Relaxed crystal structures

U2Ti3Si4 (P21/c), relaxed in r2SCAN:
{"group": "P2_1/c", "cell": {"a": 6.993, "b": 6.965, "c": 6.937, "beta": 109.69}, "sites": [["U", "4e", 0.323, 0.1567, 0.4406], ["Ti", "2a", 0, 0, 0], ["Ti", "4e", 0.2469, 0.6738, 0.249], ["Si", "4e", 0.0089, 0.1305, 0.6339], ["Si", "4e", 0.4139, 0.5412, 0.6238]]}

Hf2Co3Si4 (Cmce), relaxed in r2SCAN:
{"group": "Cmce", "cell": {"a": 5.142, "b": 13.563, "c": 6.727}, "sites": [["Hf", "8f", 0, 0.1056, 0.5997], ["Co", "4a", 0, 0, 0], ["Co", "8e", 0.25, 0.2314, 0.25], ["Si", "8e", 0.25, 0.0626, 0.25], ["Si", "8f", 0, 0.1801, 0.9804]]}

Ta2Co3Si4 (Cmce), relaxed in r2SCAN:
{"group": "Cmce", "cell": {"a": 5.036, "b": 13.318, "c": 6.617}, "sites": [["Ta", "8f", 0, 0.1, 0.6028], ["Co", "4a", 0, 0, 0], ["Co", "8e", 0.25, 0.2318, 0.25], ["Si", "8e", 0.25, 0.0637, 0.25], ["Si", "8f", 0, 0.1803, 0.9782]]}

Ta2Re3Si4 (P21/c), relaxed in r2SCAN:
{"group": "P2_1/c", "cell": {"a": 6.721, "b": 6.345, "c": 6.507, "beta": 110.22}, "sites": [["Ta", "4e", 0.3246, 0.1605, 0.4372], ["Re", "2a", 0, 0, 0], ["Re", "4e", 0.2722, 0.6326, 0.2398], ["Si", "4e", -0.0044, 0.1403, 0.6377], ["Si", "4e", 0.4007, 0.5514, 0.6279]]}

Ta2W3Si4 (P21/c), relaxed in r2SCAN:
{"group": "P2_1/c", "cell": {"a": 6.679, "b": 6.579, "c": 6.413, "beta": 109.25}, "sites": [["Ta", "4e", 0.319, 0.1624, 0.4458], ["W", "2a", 0, 0, 0], ["W", "4e", 0.262, 0.6634, 0.2474], ["Si", "4e", 0.0091, 0.1344, 0.6359], ["Si", "4e", 0.4152, 0.5371, 0.64]]}

Re3Be2Si4 (Immm), relaxed in r2SCAN:
{"group": "Immm", "cell": {"a": 9.154, "b": 3.073, "c": 7.738}, "sites": [["Re", "2a", 0, 0, 0], ["Re", "4e", 0.3284, 0, 0], ["Be", "4i", 0, 0, 0.3505], ["Si", "8m", 0.3408, 0, 0.3251]]}

Re3Be2Si4 (Fddd), relaxed in r2SCAN:
{"group": "Fddd", "origin": 2, "cell": {"a": 7.836, "b": 8.306, "c": 13.407}, "sites": [["Re", "8a", 0.125, 0.125, 0.125], ["Re", "16g", 0.125, 0.125, 0.4528], ["Be", "16e", 0.4698, 0.125, 0.125], ["Si", "32h", 0.0402, 0.3667, 0.5409]]}

Re3Be2Si4 (Fddd), relaxed in PBE:
{"group": "Fddd", "origin": 2, "cell": {"a": 7.895, "b": 8.34, "c": 13.492}, "sites": [["Re", "8a", 0.125, 0.125, 0.125], ["Re", "16g", 0.125, 0.125, 0.4529], ["Be", "16e", 0.4702, 0.125, 0.125], ["Si", "32h", 0.0397, 0.3664, 0.541]]}

Re2BeSi3 (C2), relaxed in r2SCAN:
{"group": "C2", "cell": {"a": 4.453, "b": 7.802, "c": 4.771, "beta": 117.42}, "sites": [["Re", "2a", 0, 0, 0], ["Re", "2b", 0, 0.7493, 0.5], ["Be", "2a", 0, 0.3371, 0], ["Si", "2a", 0, 0.6671, 0], ["Si", "2b", 0, 0.0819, 0.5], ["Si", "2b", 0, 0.4087, 0.5]]}

Re2BeSi3 (C222), relaxed in r2SCAN:
{"group": "C222", "cell": {"a": 7.846, "b": 8.432, "c": 4.455}, "sites": [["Re", "2a", 0, 0, 0], ["Re", "2c", 0.5, 0, 0.5], ["Re", "4k", 0.25, 0.25, 0.2508], ["Be", "4e", 0.3444, 0, 0], ["Si", "4f", 0.1726, 0, 0.5], ["Si", "8l", 0.5872, 0.2418, 0.2396]]}

Os3Be2Si4 (Fddd), relaxed in r2SCAN:
{"group": "Fddd", "origin": 2, "cell": {"a": 7.705, "b": 8.515, "c": 13.121}, "sites": [["Os", "8a", 0.125, 0.125, 0.125], ["Os", "16g", 0.125, 0.125, 0.4538], ["Be", "16e", 0.4688, 0.125, 0.125], ["Si", "32h", 0.042, 0.3653, 0.5403]]}

Re3Be2Si4 (C2), relaxed in r2SCAN:
{"group": "C2", "cell": {"a": 4.463, "b": 7.771, "c": 6.259, "beta": 90.39}, "sites": [["Re", "2a", 0, 0, 0], ["Re", "4c", 0.2493, 0.2504, 0.3313], ["Be", "4c", 0.2479, 0.5873, 0.3333], ["Si", "2a", 0, 0.338, 0], ["Si", "2a", 0, 0.6579, 0], ["Si", "4c", 0.2444, 0.4275, 0.6531]]}

Re2BeSi3 (P3112), relaxed in r2SCAN:
{"group": "P3_112", "cell": {"a": 4.456, "c": 12.818}, "sites": [["Re", "3a", 0.1642, 0.8358, "1/3"], ["Re", "3b", 0.1692, 0.8308, "5/6"], ["Be", "3a", 0.8282, 0.1718, "1/3"], ["Si", "3a", 0.5002, 0.4998, "1/3"], ["Si", "3b", 0.5095, 0.4905, "5/6"], ["Si", "3b", 0.8342, 0.1658, "5/6"]]}
